Relaxed surfaces of La2Cd6Sn3 (P-62m)

Miller indices refer to the conventional cell with roughly a = 8.4 Å, c = 4.6 Å. A slab's termination, or an adsorbate's site, needn't be the most stable one. Unless it was free, the lattice is the bulk crystal's, which may come from another functional.

A (11-21) slab (24 Cd, 8 La and 12 Sn atoms), relaxed in r2SCAN with the first 19 atoms held:
44
Lattice="9.6802 0 0 -1.7179 9.5266 0 0 0 26.8386" pbc="T T F"
Cd 5.627 4.501 11.025
Cd 3.431 6.336 11.025
Cd 6.243 7.47 11.476
La 7.962 1.805 11.623
La 0.364 8.156 11.623
Sn 8.233 5.233 11.937
Sn 3.689 9.031 11.937
Sn 1.608 1.923 12.544
Cd 3.431 4.105 12.817
Cd 6.243 4.3 14.021
Cd 3.124 6.908 14.021
Cd 7.708 6.991 14.126
Cd 5.513 8.827 14.126
Cd 0.363 0.434 14.576
La 4.163 1.12 14.723
La 0.364 4.296 14.723
Sn 7.488 1.995 15.038
Sn 0.634 7.724 15.038
Sn 3.689 4.414 15.645
Cd 3.45 1.815 7.78
Cd 1.174 3.717 7.78
Cd 4.711 5.637 7.972
Cd 8.581 2.101 8.09
Cd 0.544 8.818 8.09
Sn 5.92 2.886 8.581
Sn 1.79 6.339 8.581
La 7.951 5.609 8.712
La 4.109 8.82 8.712
Sn 7.439 8.901 9.119
Cd 1.327 1.588 9.742
Cd 4.189 1.865 10.893
Cd 1.092 4.454 10.893
Cd 5.536 6.624 15.98
Cd 8.35 6.341 17.066
Cd 4.758 9.343 17.066
Cd 1.904 0 17.285
Cd -0.338 1.874 17.285
Cd 2.432 2.91 17.712
La 6.274 3.601 17.68
La 2.43 6.813 17.68
Cd 7.398 8.852 18.499
Sn 4.3 0.84 18.557
Sn 0.064 4.381 18.557
Sn 5.655 6.766 18.865

A (11-21) slab (48 Cd, 16 La and 24 Sn atoms), relaxed in r2SCAN with the first 40 atoms held:
88
Lattice="9.6802 0 0 3.4358 19.0532 0 0 0 28.043" pbc="T T F"
Cd 2.761 5.109 12.125
Cd 5.88 7.717 12.125
Cd 4.478 14.636 12.125
Cd 7.598 17.243 12.125
Cd 5.149 3.19 12.23
Cd 7.345 5.026 12.23
Cd 6.867 12.717 12.23
Cd 9.063 14.552 12.23
Cd 7.961 2.057 12.68
Cd 9.679 11.583 12.68
La 2.081 1.37 12.827
La 9.68 7.721 12.827
La 3.799 10.897 12.827
La 11.398 17.248 12.827
Sn 5.407 0.496 13.141
Sn 9.951 4.293 13.141
Sn 7.125 10.022 13.141
Sn 11.669 13.82 13.141
Sn 3.325 7.603 13.749
Sn 5.043 17.13 13.749
Cd 5.149 5.421 14.021
Cd 6.867 14.948 14.021
Cd 4.842 2.619 15.226
Cd 7.961 5.226 15.226
Cd 6.56 12.146 15.226
Cd 9.679 14.753 15.226
Cd 7.23 0.7 15.33
Cd 9.426 2.535 15.33
Cd 8.948 10.227 15.33
Cd 11.144 12.062 15.33
Cd 2.081 9.093 15.781
Cd 3.798 18.619 15.781
La 2.081 5.231 15.928
La 5.881 8.406 15.928
La 3.799 14.758 15.928
La 7.599 17.933 15.928
Sn 2.352 1.803 16.242
Sn 9.206 7.532 16.242
Sn 4.07 11.33 16.242
Sn 10.924 17.058 16.242
Cd 7.404 2.729 7.983
Cd 2.973 5.781 8.859
Cd 5.212 7.641 8.872
Cd 4.629 15.299 8.891
Cd 6.889 17.199 8.878
Cd 2.244 0.611 9.227
Cd 10.44 7.417 9.207
Cd 3.967 10.088 9.214
Cd 12.122 16.95 9.233
Cd 5.748 4.736 9.363
Cd 7.362 14.328 9.55
La 5.688 0.59 9.944
Sn 3.377 3.101 9.894
La 9.815 4.043 9.941
Sn 7.779 6.778 9.903
La 7.43 10.13 9.94
Sn 5.074 12.594 9.868
La 11.501 13.53 9.942
Sn 9.47 16.274 9.862
Sn 9.117 0.675 10.257
Sn 10.837 10.198 10.269
Cd 3.044 7.937 10.956
Cd 4.762 17.467 10.954
Sn 5.381 5.133 16.874
Sn 7.167 14.603 16.859
Cd 7.241 2.92 17.168
Cd 8.996 12.395 17.173
Cd 6.463 0.193 18.261
Cd 10.058 3.214 18.271
Cd 8.433 9.581 18.371
Cd 11.881 12.426 18.364
Cd 10.988 7.79 18.534
Cd 3.5 9.592 18.506
Cd 3.136 17.159 18.474
Cd 5.378 19.04 18.504
La 6.003 12.114 18.849
La 9.837 15.273 18.84
La 4.127 2.747 18.886
La 7.958 5.945 18.897
Cd 5.915 16.117 18.913
Cd 4.09 6.658 18.996
Sn 6.002 8.729 19.643
Sn 3.557 14.6 19.618
Cd 9.135 0.664 19.668
Sn 1.71 5.209 19.775
Sn 7.773 18.165 19.755
Sn 9.485 11.823 19.94
Sn 7.37 2.729 20.049

A (21-31) slab (30 Cd, 10 La and 15 Sn atoms), relaxed in r2SCAN with the first 15 atoms held:
55
Lattice="9.6802 0 0 0.3635 12.4106 0 0 0 26.9888" pbc="T T F"
Cd 4.162 3.127 11.9
Sn 8.233 6.695 12.028
La 7.962 3.297 12.58
Cd 3.431 5.823 13.162
Cd 5.513 10.722 13.25
La 2.081 0.223 13.374
Sn 1.608 3.642 13.443
Cd 8.325 11.932 13.403
Sn 5.407 1.148 13.46
Cd 3.124 8.837 13.628
Cd 7.708 8.945 13.709
Cd 6.243 6.313 14.28
Sn 0.634 9.881 14.408
La 0.364 6.484 14.961
Cd 5.513 9.009 15.543
La 4.117 9.299 8.204
Cd 9.846 10.941 8.184
Sn 7.312 9.625 8.301
Cd 1.263 4.302 8.434
Sn 1.543 7.231 8.503
Cd 3.946 5.472 8.71
Cd 3.5 2.319 8.836
La 7.989 6.281 8.861
Cd 2.562 12.255 9.001
Cd 8.719 2.783 9.089
Sn 6.021 3.508 9.365
La 6.268 12.409 10.251
Cd 1.434 2.467 10.802
Sn 9.171 0.383 10.858
Cd 3.353 7.547 10.904
Cd 6.353 8.872 10.9
La 0.327 9.411 11.061
Sn 3.594 10.462 11.118
Cd 1.054 5.604 11.188
Cd 5.608 5.719 11.313
Cd 7.192 1.426 15.656
Cd 0.353 2.557 15.71
La 4.194 3.379 15.679
Sn 3.696 6.79 15.844
Sn 7.566 4.288 15.866
Cd 5.078 11.982 16.12
Cd 9.724 12.019 16.271
Cd 8.366 9.312 16.842
Sn 2.234 0.674 16.998
La 2.442 9.59 17.189
La 6.348 6.603 17.964
Cd 9.511 4.629 18.057
Cd 7.428 12.206 18.117
Cd 6.315 2.718 18.289
Cd 2.519 5.961 18.323
Sn 5.748 9.957 18.302
Sn 9.735 7.438 18.549
Cd 9.106 1.79 18.745
Cd 2.19 2.919 18.762
Sn 4.44 4.337 19.662

A (20-21) slab (48 Cd, 16 La and 24 Sn atoms), relaxed in r2SCAN with the first 38 atoms held:
88
Lattice="12.4159 0 0 -5.9245 16.0976 0 0 0 27.0856" pbc="T T F"
Sn 11.677 1.55 11.532
Sn 8.715 9.598 11.532
La 6.491 6.959 11.635
La 3.529 15.007 11.635
Cd 2.104 1.655 11.784
Cd -0.858 9.704 11.784
Cd 4.058 3.995 12.112
Sn 3.087 6.632 12.112
Cd 1.096 12.043 12.112
Sn 0.125 14.681 12.112
Cd 7.062 3.479 12.44
Cd 4.1 11.528 12.44
La 0.283 4.674 12.589
La -2.679 12.723 12.589
Sn 9.295 5.243 12.692
Sn 6.333 13.291 12.692
Cd 9.736 2.333 13.407
Cd 6.773 10.381 13.407
Cd 7.062 0.839 13.543
Cd 4.1 8.887 13.543
Cd 4.058 0.243 13.678
Cd 1.096 8.292 13.678
Sn 2.507 2.744 14.394
Sn -0.456 10.793 14.394
La 0.283 0.104 14.497
La -2.679 8.153 14.497
Cd 5.35 2.849 14.645
Cd 2.388 10.898 14.645
Cd 7.304 5.189 14.974
Sn 6.333 7.826 14.974
Cd 4.341 13.238 14.974
Sn 3.371 15.875 14.974
Cd 10.308 4.674 15.302
Cd 7.345 12.723 15.302
La 3.529 5.868 15.45
La 0.567 13.917 15.45
Sn 0.125 6.437 15.554
Sn -2.837 14.486 15.554
Cd 6.958 14.635 8.086
Sn 5.434 8.389 8.206
Sn 8.401 0.338 8.295
Cd 4.176 14.146 8.408
Cd 11.237 0.823 8.552
Cd 7.301 6.183 8.611
Cd 8.244 8.912 8.622
La 3.223 5.83 8.996
La 0.339 13.895 9.005
Cd 0.799 2.846 9.083
Cd -2.168 10.884 9.119
Sn -3.088 13.579 9.125
Sn -0.229 5.504 9.178
Cd 3.574 2.426 9.386
Cd 0.608 10.419 9.412
Sn 5.975 3.927 9.722
Sn 3.032 11.901 9.709
La 9.447 3.402 9.844
La 6.492 11.48 9.83
Cd -2.533 6.898 10.27
Cd 6.674 1.1 10.408
Cd 3.778 9.087 10.428
Cd -2.013 15.888 10.491
Cd 0.805 7.732 10.581
Cd -4.899 15.199 11.009
Cd -2.593 11.487 16.076
Cd 10.336 2.09 16.512
Cd 7.161 10.137 16.589
Cd 7.255 1.301 16.679
Cd 4.161 9.245 16.666
Cd 0.946 3.612 16.788
La 3.578 1.231 17.246
La 0.594 9.33 17.253
Sn 5.88 3.87 17.364
Sn 2.956 11.895 17.376
Cd 8.703 4.214 17.651
Cd 5.745 12.409 17.719
Sn 0.154 1.068 17.929
Cd -1.923 6.407 17.935
Sn -2.934 9.079 17.959
Cd -4.803 14.485 18.049
La 6.686 7.066 18.085
La 3.777 15.206 18.094
Cd 3.369 4.701 18.451
Cd 0.895 6.221 18.452
Cd -2.006 14.236 18.559
Cd 0.652 12.868 18.693
Sn 0.47 15.709 18.787
Sn 3.39 7.599 18.876
Cd -1.79 11.424 18.985
